Relaxed structures from a DFT study of Pb on Si's site at the single Shockley stacking fault (3,1) on (0001) in SiC (P63mc); 4H polytype

They can include metastable forms, forms that only their symmetry keeps from distorting, and reference structures, such as a clean host or a free molecule. Many lattices were held, and may come from another functional. Learned potentials proposed many of the starting structures, and made any amorphous part.

A periodic cell with the fault and a point defect at one site (144 C, 1 Pb and 143 Si atoms), relaxed in r2SCAN:
288
Lattice="9.2277 -5.3276 0 0 10.6552 0 -1.538 -0.8879 30.2142" pbc="T T T"
Si 4.614 -2.664 0.001
Si 7.69 -2.664 0.002
Si 0 0 0.001
Si 3.076 0 0.001
Si 6.152 0 0.001
Si 1.538 2.664 0.001
Si 4.614 2.664 0.001
Si 7.69 2.664 0.001
Si 0 5.328 0.001
Si 3.076 5.327 0.001
Si 6.152 5.328 0.001
Si 1.538 7.991 0.002
C 4.614 -2.664 1.893
C 7.69 -2.664 1.893
C 0 0 1.893
C 3.076 0 1.893
C 6.151 0 1.893
C 1.538 2.663 1.893
C 4.614 2.663 1.893
C 7.69 2.664 1.893
C 0 5.327 1.893
C 3.076 5.327 1.893
C 6.152 5.327 1.893
C 1.538 7.991 1.893
Si 7.69 -4.44 2.514
Si 3.076 -1.776 2.514
Si 6.151 -1.776 2.514
Si 1.538 0.888 2.515
Si 4.613 0.888 2.515
Si 7.689 0.888 2.514
Si 0 3.551 2.514
Si 3.076 3.551 2.514
Si 6.151 3.551 2.514
Si 1.538 6.215 2.514
Si 4.613 6.215 2.514
Si 0 8.879 2.514
C 7.689 -4.441 4.398
C 3.074 -1.777 4.399
C 6.15 -1.776 4.398
C 1.537 0.887 4.4
C 4.612 0.887 4.4
C 7.688 0.887 4.398
C -0.001 3.551 4.399
C 3.075 3.55 4.4
C 6.15 3.551 4.399
C 1.537 6.214 4.399
C 4.612 6.214 4.399
C -0.001 8.879 4.398
Si 6.15 -3.553 5.025
Si 1.536 -0.889 5.029
Si 4.612 -0.889 5.029
Si 7.689 -0.889 5.028
Si -0.001 1.775 5.029
Si 3.074 1.775 5.03
Si 6.15 1.775 5.029
Si 1.537 4.438 5.029
Si 4.612 4.438 5.029
Si 7.688 4.438 5.028
Si -0.002 7.102 5.025
Si 3.074 7.103 5.028
C 6.15 -3.553 6.914
C 1.536 -0.889 6.921
C 4.613 -0.889 6.921
C 7.689 -0.89 6.919
C -0.002 1.774 6.92
C 3.074 1.775 6.922
C 6.15 1.774 6.92
C 1.536 4.439 6.921
C 4.612 4.439 6.921
C 7.687 4.438 6.919
C -0.002 7.102 6.914
C 3.074 7.103 6.919
Si 7.686 -4.441 7.538
Si 3.074 -1.777 7.543
Si 6.151 -1.78 7.538
Si 1.536 0.886 7.544
Si 4.613 0.887 7.544
Si 7.691 0.887 7.538
Si -0.001 3.55 7.543
Si 3.075 3.551 7.544
Si 6.15 3.55 7.543
Si 1.535 6.217 7.538
Si 4.614 6.216 7.538
Si -0.002 8.876 7.538
C 7.683 -4.441 9.422
C 3.075 -1.776 9.43
C 6.154 -1.782 9.422
C 1.534 0.885 9.431
C 4.616 0.885 9.431
C 7.695 0.887 9.422
C 6.15 3.55 9.43
C 0 3.55 9.43
C 3.075 3.555 9.432
C 1.534 6.22 9.422
C 4.616 6.22 9.422
C -0.004 8.873 9.422
Si -0.014 -0.009 10.044
Si 6.164 -0.009 10.044
Si 3.075 5.342 10.044
Si 4.616 -2.661 10.058
Si 7.691 -2.668 10.058
Si 3.075 -0.001 10.061
Si 1.537 2.663 10.06
Si 4.613 2.663 10.06
Si 7.687 2.659 10.058
Si 0.004 5.327 10.058
Si 6.147 5.327 10.058
Si 1.535 7.994 10.058
C -0.028 -0.017 11.922
C 6.18 -0.017 11.922
C 3.077 5.36 11.922
C 4.618 -2.655 11.954
C 7.696 -2.672 11.953
C 3.076 0.003 11.958
C 1.541 2.662 11.958
C 4.611 2.662 11.958
C 7.684 2.655 11.954
C 0.01 5.326 11.953
C 6.143 5.326 11.954
C 1.535 8 11.953
Si 1.499 0.865 12.539
Si 4.653 0.865 12.54
Si 3.076 3.597 12.539
Si 7.68 -4.448 12.577
Si 3.076 -1.772 12.581
Si 6.164 -1.782 12.577
Si 7.701 0.88 12.578
Si 0.004 3.549 12.581
Si 6.148 3.549 12.582
Si 1.54 6.228 12.577
Si 4.614 6.228 12.577
Si -0.011 8.873 12.577
C 1.325 0.764 14.384
C 4.828 0.765 14.384
C 3.077 3.798 14.383
C 7.653 -4.454 14.471
C 3.077 -1.764 14.474
C 6.183 -1.801 14.471
C 7.728 0.875 14.471
C 0.011 3.546 14.474
C 6.143 3.546 14.474
C 1.532 6.255 14.471
C 4.623 6.255 14.471
C -0.03 8.853 14.471
Si 6.153 -3.551 15.1
Si 1.5 -0.93 15.095
Si 4.654 -0.929 15.095
Si 7.702 -0.894 15.102
Si -0.055 1.763 15.095
Pb 3.076 1.776 15.102
Si 6.209 1.763 15.095
Si 7.68 4.433 15.102
Si 1.522 4.495 15.095
Si 4.632 4.495 15.095
Si 0.001 7.103 15.1
Si 3.077 7.116 15.102
C 6.154 -3.551 16.994
C 1.54 -0.886 16.994
C 4.615 -0.885 16.994
C 7.692 -0.888 16.995
C 0.003 1.775 16.993
C 6.151 1.776 16.994
C 1.541 4.439 16.994
C 4.614 4.439 16.994
C 7.69 4.439 16.995
C 0.002 7.104 16.994
C 3.078 7.106 16.995
C 3.077 1.777 17.257
Si 4.617 -2.664 17.628
Si 7.691 -2.664 17.628
Si 0.001 0 17.63
Si 6.154 0 17.63
Si 7.693 2.663 17.628
Si 0.002 5.329 17.628
Si 3.078 5.329 17.629
Si 6.154 5.329 17.628
Si 1.539 7.991 17.628
Si 3.077 -0.024 17.682
Si 1.518 2.677 17.682
Si 4.636 2.677 17.682
C 4.616 -2.665 19.523
C 7.689 -2.663 19.523
C 0.004 0.002 19.526
C 6.151 0.002 19.527
C 7.694 2.665 19.523
C 0 5.33 19.523
C 3.078 5.325 19.526
C 6.155 5.33 19.523
C 1.539 7.99 19.523
C 3.077 -0.021 19.562
C 1.52 2.675 19.562
C 4.634 2.676 19.562
Si 6.153 -3.551 20.152
Si 1.536 -0.895 20.168
Si 4.619 -0.894 20.168
Si 7.69 -0.887 20.153
Si -0.007 1.776 20.168
Si 3.077 1.777 20.159
Si 6.161 1.777 20.168
Si 1.535 4.447 20.168
Si 4.62 4.447 20.168
Si 7.692 4.441 20.153
Si 0.002 7.104 20.152
Si 3.078 7.103 20.153
C 6.153 -3.552 22.046
C 7.692 -0.889 22.047
C 7.689 4.439 22.047
C 0.001 7.104 22.046
C 3.077 7.105 22.047
C 1.534 -0.89 22.056
C 4.619 -0.89 22.056
C -0.003 1.773 22.056
C 3.077 1.776 22.052
C 6.157 1.773 22.056
C 1.539 4.445 22.056
C 4.614 4.445 22.056
Si 4.616 -2.665 22.674
Si 7.689 -2.664 22.674
Si -0.002 -0.001 22.677
Si 3.077 0 22.673
Si 6.156 -0.001 22.677
Si 1.538 2.665 22.673
Si 4.616 2.665 22.673
Si 7.692 2.664 22.674
Si 0 5.329 22.674
Si 3.077 5.331 22.677
Si 6.153 5.329 22.674
Si 1.538 7.99 22.674
C 4.615 -2.665 24.559
C 7.689 -2.663 24.559
C 0 0 24.561
C 3.077 0 24.559
C 6.154 0 24.561
C 1.538 2.664 24.559
C 4.615 2.664 24.559
C 7.692 2.665 24.559
C 0 5.329 24.559
C 3.077 5.329 24.561
C 6.153 5.329 24.559
C 1.538 7.991 24.559
Si 7.69 -4.439 25.189
Si 3.077 -1.776 25.188
Si 6.152 -1.776 25.189
Si 1.538 0.888 25.188
Si 4.615 0.888 25.188
Si 7.69 0.889 25.189
Si 0 3.553 25.188
Si 3.077 3.552 25.188
Si 6.153 3.552 25.188
Si 1.538 6.216 25.189
Si 4.615 6.216 25.189
Si 0.001 8.879 25.189
C 7.69 -4.439 27.08
C 3.077 -1.776 27.079
C 6.152 -1.776 27.08
C 1.538 0.888 27.08
C 4.614 0.888 27.079
C 7.69 0.888 27.08
C 0 3.552 27.079
C 3.076 3.552 27.079
C 6.153 3.552 27.08
C 1.538 6.216 27.08
C 4.615 6.216 27.08
C 0.001 8.879 27.08
Si 4.614 -2.664 27.702
Si 7.69 -2.663 27.701
Si 0.001 0 27.702
Si 3.076 0 27.701
Si 6.152 0 27.701
Si 1.538 2.664 27.701
Si 4.614 2.664 27.701
Si 7.69 2.664 27.702
Si 0 5.328 27.702
Si 3.076 5.328 27.701
Si 6.152 5.328 27.702
Si 1.539 7.992 27.702
C 4.614 -2.664 29.587
C 7.69 -2.664 29.587
C 0 0 29.587
C 3.076 0 29.587
C 6.152 0 29.587
C 1.538 2.664 29.587
C 4.614 2.664 29.587
C 7.69 2.664 29.587
C 0 5.328 29.587
C 3.076 5.328 29.587
C 6.152 5.328 29.587
C 1.538 7.991 29.587

A periodic cell with the fault and a point defect at one site (144 C, 1 Pb and 143 Si atoms), relaxed in r2SCAN:
288
Lattice="9.2277 -5.3276 0 0 10.6552 0 -1.538 -0.8879 30.2142" pbc="T T T"
Si 4.614 -2.665 0.006
Si 7.69 -2.665 0.005
Si 0 -0.001 0.005
Si 3.076 -0.001 0.005
Si 6.152 -0.001 0.006
Si 1.538 2.663 0.005
Si 4.614 2.663 0.005
Si 7.69 2.663 0.006
Si 0 5.326 0.006
Si 3.076 5.326 0.006
Si 6.152 5.327 0.006
Si 1.538 7.99 0.005
C 4.614 -2.665 1.897
C 7.69 -2.665 1.897
C 0 -0.001 1.896
C 3.076 -0.001 1.896
C 6.152 -0.001 1.897
C 1.538 2.663 1.896
C 4.614 2.663 1.897
C 7.69 2.663 1.897
C 0 5.327 1.897
C 3.076 5.327 1.897
C 6.152 5.327 1.897
C 1.538 7.991 1.897
Si 7.69 -4.441 2.519
Si 3.076 -1.777 2.518
Si 6.152 -1.777 2.518
Si 1.538 0.887 2.518
Si 4.614 0.887 2.518
Si 7.69 0.887 2.518
Si 0 3.551 2.518
Si 3.076 3.551 2.518
Si 6.152 3.551 2.518
Si 1.538 6.215 2.518
Si 4.614 6.214 2.518
Si 0 8.878 2.518
C 7.69 -4.441 4.404
C 3.076 -1.777 4.403
C 6.152 -1.777 4.403
C 1.538 0.887 4.403
C 4.614 0.887 4.403
C 7.69 0.887 4.403
C 0 3.55 4.403
C 3.076 3.551 4.403
C 6.152 3.551 4.403
C 1.538 6.215 4.403
C 4.614 6.214 4.403
C 0 8.878 4.404
Si 6.152 -3.553 5.032
Si 1.538 -0.889 5.032
Si 4.614 -0.889 5.032
Si 7.69 -0.889 5.032
Si 0 1.775 5.032
Si 3.076 1.774 5.032
Si 6.152 1.775 5.032
Si 1.538 4.439 5.032
Si 4.614 4.438 5.032
Si 7.69 4.438 5.033
Si 0 7.102 5.032
Si 3.076 7.102 5.032
C 6.152 -3.553 6.924
C 1.538 -0.889 6.924
C 4.614 -0.889 6.923
C 7.69 -0.889 6.923
C 0 1.775 6.924
C 3.076 1.775 6.923
C 6.151 1.775 6.923
C 1.537 4.439 6.923
C 4.613 4.438 6.923
C 7.689 4.438 6.924
C 0 7.102 6.924
C 3.076 7.102 6.923
Si 7.69 -4.441 7.546
Si 3.076 -1.777 7.546
Si 6.152 -1.776 7.545
Si 1.538 0.887 7.545
Si 4.614 0.886 7.545
Si 7.689 0.887 7.545
Si 0 3.551 7.545
Si 3.075 3.551 7.545
Si 6.151 3.55 7.545
Si 1.538 6.215 7.545
Si 4.613 6.214 7.545
Si 0 8.878 7.546
C 7.69 -4.441 9.431
C 3.078 -1.777 9.431
C 6.154 -1.776 9.429
C 1.538 0.887 9.431
C 4.614 0.886 9.429
C 7.689 0.888 9.429
C 0 3.553 9.431
C 3.075 3.552 9.429
C 6.151 3.55 9.431
C 1.54 6.216 9.429
C 4.614 6.213 9.429
C 0 8.879 9.431
Si 4.618 -2.667 10.057
Si 7.691 -2.664 10.059
Si 0.001 -0.001 10.061
Si 3.077 -0.001 10.059
Si 6.152 -0.001 10.061
Si 1.538 2.663 10.059
Si 4.61 2.661 10.057
Si 7.69 2.663 10.059
Si 0.001 5.332 10.057
Si 3.076 5.327 10.062
Si 6.152 5.327 10.06
Si 1.539 7.991 10.059
C 4.625 -2.669 11.945
C 4.605 2.658 11.945
C 0.001 5.339 11.945
C 7.693 -2.663 11.951
C 0.001 0 11.954
C 3.077 -0.002 11.951
C 6.153 0 11.956
C 1.537 2.664 11.951
C 7.689 2.665 11.951
C 3.077 5.328 11.956
C 6.154 5.325 11.951
C 1.541 7.993 11.951
Si 7.691 -4.44 12.576
Si 3.09 -1.783 12.561
Si 6.157 -1.778 12.577
Si 1.539 0.888 12.576
Si 4.612 0.885 12.577
Si 7.691 0.892 12.577
Si 3.073 3.55 12.577
Si 6.14 3.544 12.561
Si 0.001 3.566 12.561
Si 1.54 6.22 12.577
Si 4.619 6.213 12.577
Si 0.001 8.879 12.576
C 3.105 -1.791 14.434
C 6.126 3.536 14.434
C 0.002 3.583 14.434
C 7.694 -4.441 14.468
C 6.162 -1.778 14.467
C 1.537 0.887 14.468
C 4.609 0.882 14.467
C 7.689 0.897 14.467
C 3.068 3.549 14.467
C 1.542 6.225 14.467
C 4.623 6.209 14.467
C 0.002 8.882 14.468
Si 6.158 -3.554 15.097
Si 1.578 -0.909 15.053
Si 4.626 -0.895 15.09
Si 7.693 -0.875 15.09
Si 0.002 1.82 15.053
Si 3.073 1.774 15.097
Si 6.142 1.771 15.09
Si 4.605 4.432 15.09
Si 7.654 4.418 15.053
Si 1.538 4.452 15.09
Si 0.002 7.109 15.097
Si 3.089 7.099 15.09
C 1.753 -1.011 16.897
C 0.001 2.022 16.897
C 7.477 4.316 16.896
C 6.165 -3.559 16.99
C 4.654 -0.902 16.984
C 7.684 -0.847 16.984
C 6.121 1.749 16.983
C 3.065 1.769 16.99
C 4.576 4.425 16.984
C 1.546 4.481 16.984
C 0.002 7.118 16.99
C 3.11 7.077 16.984
Si 4.628 -2.671 17.619
Si 7.678 -2.606 17.613
Pb 0.001 0 17.622
Si 3.133 -0.017 17.612
Si 6.153 0 17.617
Si 7.648 2.624 17.613
Si 1.552 2.721 17.613
Si 4.602 2.656 17.619
Si 0.001 5.343 17.619
Si 3.077 5.328 17.617
Si 6.097 5.31 17.613
Si 1.583 7.952 17.613
C 4.618 -2.666 19.517
C 7.696 -2.663 19.515
C 3.075 -0.005 19.515
C 6.153 0 19.516
C 1.534 2.664 19.515
C 4.611 2.662 19.517
C 7.687 2.667 19.515
C 0.001 5.331 19.517
C 3.077 5.327 19.516
C 6.154 5.322 19.515
C 1.542 7.995 19.515
C 0.001 -0.001 19.777
Si 6.156 -3.554 20.148
Si 4.617 -0.89 20.149
Si 7.691 -0.885 20.149
Si 3.073 1.774 20.147
Si 6.15 1.774 20.149
Si 1.539 4.442 20.149
Si 4.612 4.438 20.149
Si 0.001 7.107 20.147
Si 3.08 7.102 20.15
Si 1.562 -0.901 20.208
Si 0.001 1.802 20.208
Si 7.668 4.426 20.208
C 6.156 -3.555 22.046
C 4.617 -0.89 22.045
C 7.69 -0.886 22.045
C 3.072 1.773 22.046
C 6.15 1.773 22.045
C 1.539 4.442 22.045
C 4.611 4.438 22.045
C 0 7.107 22.046
C 3.078 7.101 22.045
C 1.556 -0.899 22.086
C 0 1.796 22.086
C 7.672 4.428 22.086
Si 4.616 -2.666 22.669
Si 7.686 -2.657 22.684
Si 0 -0.001 22.679
Si 3.085 -0.001 22.684
Si 6.152 -0.001 22.67
Si 1.542 2.671 22.684
Si 4.612 2.662 22.669
Si 7.685 2.655 22.685
Si 0 5.329 22.669
Si 3.076 5.327 22.67
Si 6.143 5.326 22.685
Si 1.543 7.983 22.685
C 4.613 -2.664 24.558
C 7.685 -2.662 24.567
C 0 -0.001 24.565
C 3.08 0.001 24.567
C 6.152 -0.001 24.558
C 1.542 2.665 24.567
C 4.614 2.663 24.557
C 7.689 2.658 24.567
C 0 5.326 24.558
C 3.076 5.327 24.558
C 6.147 5.329 24.567
C 1.538 7.985 24.567
Si 7.688 -4.44 25.193
Si 3.076 -1.777 25.191
Si 6.149 -1.775 25.192
Si 1.539 0.888 25.193
Si 4.617 0.889 25.192
Si 7.69 0.884 25.192
Si 0 3.551 25.191
Si 3.079 3.552 25.192
Si 6.151 3.55 25.191
Si 1.538 6.211 25.192
Si 4.611 6.216 25.192
Si 0 8.877 25.193
C 7.689 -4.441 27.084
C 3.076 -1.777 27.083
C 6.15 -1.776 27.084
C 1.538 0.887 27.084
C 4.615 0.888 27.084
C 7.69 0.885 27.084
C 0 3.55 27.083
C 3.078 3.551 27.084
C 6.152 3.551 27.083
C 1.538 6.212 27.084
C 4.612 6.216 27.084
C 0 8.878 27.084
Si 4.613 -2.664 27.706
Si 7.689 -2.665 27.705
Si 0 -0.001 27.705
Si 3.077 -0.001 27.705
Si 6.152 -0.001 27.706
Si 1.539 2.663 27.705
Si 4.615 2.663 27.706
Si 7.69 2.662 27.705
Si 0 5.325 27.706
Si 3.076 5.326 27.706
Si 6.151 5.327 27.705
Si 1.538 7.99 27.705
C 4.614 -2.665 29.591
C 7.69 -2.665 29.59
C 0 -0.001 29.59
C 3.076 -0.001 29.59
C 6.152 -0.001 29.591
C 1.538 2.663 29.59
C 4.614 2.663 29.591
C 7.69 2.662 29.59
C 0 5.326 29.591
C 3.076 5.326 29.591
C 6.152 5.326 29.59
C 1.538 7.99 29.59

A periodic cell with the fault and a point defect at one site (144 C, 1 Pb and 143 Si atoms), relaxed in r2SCAN:
288
Lattice="9.2277 -5.3276 0 0 10.6552 0 -1.538 -0.8879 30.2142" pbc="T T T"
Si 0 0 -0.003
Si 3.076 0 -0.003
Si 1.538 2.664 -0.003
C 4.613 -2.664 1.888
C 7.689 -2.664 1.888
C -0.001 0 1.889
C 3.075 0 1.889
C 6.151 0 1.888
C 1.537 2.663 1.889
C 4.613 2.664 1.888
C 7.69 2.663 1.888
C -0.001 5.327 1.888
C 3.075 5.326 1.888
C 6.152 5.328 1.888
C 1.537 7.991 1.888
Si 7.689 -4.44 2.51
Si 3.074 -1.776 2.51
Si 6.15 -1.776 2.508
Si 1.537 0.887 2.51
Si 4.613 0.888 2.51
Si 7.689 0.887 2.508
Si -0.001 3.551 2.51
Si 3.075 3.551 2.51
Si 6.152 3.552 2.508
Si 1.537 6.214 2.508
Si 4.613 6.215 2.508
Si 0 8.879 2.51
C 7.688 -4.44 4.396
C 3.073 -1.777 4.396
C 6.149 -1.777 4.392
C 1.536 0.887 4.396
C 4.612 0.887 4.396
C 7.688 0.887 4.392
C -0.002 3.55 4.396
C 3.075 3.55 4.396
C 6.151 3.551 4.392
C 1.536 6.213 4.392
C 4.612 6.214 4.392
C -0.001 8.878 4.396
Si 6.148 -3.551 5.021
Si 1.536 -0.888 5.027
Si 4.612 -0.889 5.023
Si 7.685 -0.889 5.021
Si -0.001 1.774 5.027
Si 3.073 1.774 5.027
Si 6.152 1.776 5.021
Si 1.536 4.439 5.023
Si 4.614 4.439 5.021
Si 7.688 4.438 5.023
Si -0.001 7.1 5.021
Si 3.073 7.1 5.021
C 6.146 -3.55 6.91
C 1.536 -0.889 6.92
C 4.612 -0.889 6.914
C 7.683 -0.888 6.91
C -0.002 1.774 6.92
C 3.074 1.774 6.92
C 6.154 1.778 6.91
C 1.536 4.438 6.914
C 4.617 4.44 6.91
C 7.688 4.438 6.914
C -0.001 7.097 6.91
C 3.073 7.097 6.91
Si 7.681 -4.438 7.531
Si 3.075 -1.785 7.531
Si 6.149 -1.776 7.539
Si 4.62 0.89 7.531
Si 7.688 0.887 7.535
Si -0.008 3.555 7.531
Si 3.08 3.555 7.531
Si 6.152 3.551 7.539
Si 1.536 6.212 7.539
Si 4.612 6.214 7.535
Si -0.003 8.87 7.531
Si 1.536 0.887 7.553
C 7.673 -4.436 9.41
C 3.079 -1.793 9.41
C 6.151 -1.777 9.429
C 4.629 0.891 9.41
C 7.689 0.887 9.422
C -0.013 3.562 9.41
C 3.087 3.563 9.409
C 6.151 3.551 9.43
C 1.537 6.215 9.429
C 4.613 6.215 9.422
C -0.005 8.862 9.41
C 1.537 0.887 9.459
Si -0.039 -0.023 10.025
Si 3.114 -0.023 10.025
Si 1.537 2.708 10.024
Si 4.618 -2.672 10.06
Si 7.691 -2.666 10.054
Si 6.16 -0.002 10.06
Si 4.612 2.662 10.054
Si 7.684 2.656 10.06
Si -0.004 5.335 10.059
Si 3.079 5.335 10.06
Si 6.142 5.326 10.06
Si 1.537 7.992 10.054
C -0.21 -0.122 11.874
C 3.287 -0.122 11.874
C 1.538 2.907 11.874
C 4.641 -2.692 11.958
C 7.7 -2.67 11.955
C 6.19 -0.01 11.958
C 7.663 2.636 11.959
C 4.604 2.658 11.955
C 6.114 5.317 11.959
C -0.01 5.365 11.958
C 3.086 5.365 11.958
C 1.538 8.002 11.955
Si 7.635 -4.451 12.58
Si 3.113 -1.818 12.58
Si 6.161 -1.782 12.583
Pb 1.538 0.888 12.613
Si 4.669 0.877 12.58
Si 7.69 0.888 12.59
Si 6.143 3.546 12.583
Si -0.018 3.604 12.579
Si 3.094 3.605 12.58
Si 1.538 6.226 12.583
Si 4.614 6.215 12.59
Si -0.037 8.837 12.58
C 7.693 -4.439 14.479
C 3.076 -1.775 14.479
C 6.154 -1.776 14.477
C 4.613 0.889 14.479
C 7.691 0.888 14.483
C 0.001 3.55 14.479
C 3.077 3.55 14.479
C 6.152 3.552 14.478
C 1.539 6.217 14.477
C 4.615 6.216 14.483
C 0.003 8.881 14.479
C 1.539 0.888 14.762
Si 6.152 -3.55 15.11
Si 4.616 -0.888 15.108
Si 7.689 -0.887 15.11
Si 6.154 1.777 15.11
Si 1.539 4.44 15.108
Si 4.617 4.44 15.11
Si 7.691 4.44 15.108
Si 0.001 7.102 15.11
Si 3.076 7.102 15.11
Si 1.539 -0.915 15.169
Si -0.022 1.79 15.169
Si 3.101 1.79 15.169
C 6.152 -3.549 17.001
C 1.539 -0.91 17.043
C 4.614 -0.887 17
C 7.688 -0.887 17.001
C -0.018 1.788 17.043
C 3.097 1.788 17.043
C 6.155 1.779 17.001
C 1.539 4.439 16.999
C 4.618 4.441 17.001
C 7.693 4.441 16.999
C 0.003 7.101 17.001
C 3.076 7.101 17.001
Si 4.613 -2.664 17.631
Si -0.001 -0.001 17.646
Si 3.08 -0.001 17.646
Si 6.152 0.003 17.631
Si 1.539 2.668 17.645
Si 7.694 2.664 17.631
Si 0 5.326 17.631
Si 3.079 5.326 17.631
Si 6.154 5.331 17.631
Si 7.679 -2.656 17.651
Si 4.627 2.671 17.651
Si 1.539 7.978 17.652
C 4.613 -2.663 19.525
C 7.684 -2.659 19.537
C 0 0 19.534
C 3.078 0 19.534
C 6.152 0.003 19.525
C 1.539 2.666 19.534
C 4.622 2.669 19.537
C 7.693 2.664 19.525
C 0 5.326 19.525
C 3.078 5.326 19.525
C 6.154 5.33 19.525
C 1.539 7.983 19.538
Si 6.15 -3.55 20.158
Si 1.539 -0.891 20.158
Si 4.616 -0.888 20.157
Si 7.688 -0.885 20.158
Si -0.002 1.778 20.158
Si 3.08 1.778 20.158
Si 6.156 1.777 20.158
Si 1.539 4.441 20.156
Si 4.618 4.443 20.158
Si 7.69 4.44 20.156
Si 0 7.101 20.158
Si 3.078 7.101 20.158
C 6.151 -3.552 22.048
C 1.539 -0.889 22.048
C 4.616 -0.888 22.048
C 7.69 -0.886 22.048
C 0 1.776 22.049
C 3.077 1.776 22.048
C 6.154 1.776 22.048
C 1.539 4.441 22.048
C 4.615 4.441 22.049
C 7.689 4.439 22.048
C -0.001 7.103 22.048
C 3.078 7.103 22.049
Si 4.615 -2.664 22.671
Si 7.69 -2.663 22.67
Si 0 0 22.67
Si 3.077 0 22.67
Si 6.153 0 22.671
Si 1.539 2.664 22.67
Si 4.615 2.664 22.67
Si 7.69 2.664 22.671
Si 0 5.328 22.671
Si 3.077 5.328 22.671
Si 6.152 5.328 22.671
Si 1.538 7.991 22.67
C 4.614 -2.664 24.556
C 7.689 -2.664 24.555
C 0 0 24.555
C 3.076 0 24.555
C 6.152 0 24.556
C 1.538 2.664 24.555
C 4.614 2.664 24.555
C 7.69 2.664 24.556
C 0 5.328 24.556
C 3.076 5.328 24.556
C 6.152 5.328 24.556
C 1.538 7.991 24.555
Si 7.69 -4.44 25.184
Si 3.076 -1.776 25.184
Si 6.152 -1.776 25.185
Si 1.538 0.888 25.183
Si 4.614 0.888 25.184
Si 7.69 0.888 25.185
Si 0 3.552 25.184
Si 3.076 3.552 25.184
Si 6.152 3.552 25.184
Si 1.538 6.215 25.185
Si 4.614 6.216 25.185
Si 0 8.88 25.184
C 7.69 -4.44 27.075
C 3.076 -1.776 27.075
C 6.152 -1.776 27.076
C 1.538 0.888 27.075
C 4.614 0.888 27.075
C 7.69 0.888 27.076
C 0 3.552 27.075
C 3.076 3.552 27.075
C 6.152 3.552 27.076
C 1.538 6.215 27.076
C 4.614 6.216 27.076
C 0 8.879 27.075
Si 4.614 -2.664 27.697
Si 7.69 -2.664 27.697
Si 0 0 27.697
Si 3.076 0 27.697
Si 6.152 0 27.697
Si 1.538 2.664 27.697
Si 4.614 2.664 27.697
Si 7.69 2.664 27.697
Si 0 5.327 27.697
Si 3.076 5.328 27.697
Si 6.152 5.328 27.697
Si 1.538 7.991 27.697
C 4.614 -2.664 29.582
C 7.69 -2.664 29.582
C 0 0 29.582
C 3.076 0 29.582
C 6.152 0 29.582
C 1.538 2.664 29.582
C 4.614 2.664 29.582
C 7.69 2.664 29.582
C 0 5.327 29.582
C 3.076 5.328 29.582
C 6.152 5.328 29.582
C 1.538 7.992 29.582
Si 3.075 -3.552 30.211
Si 6.152 -3.552 30.211
Si 4.613 -0.888 30.211
Si 3.076 1.776 30.211
Si 6.152 1.776 30.211
Si -1.538 4.439 30.211
Si 1.538 4.439 30.211
Si 4.614 4.44 30.211
Si 0 7.103 30.211
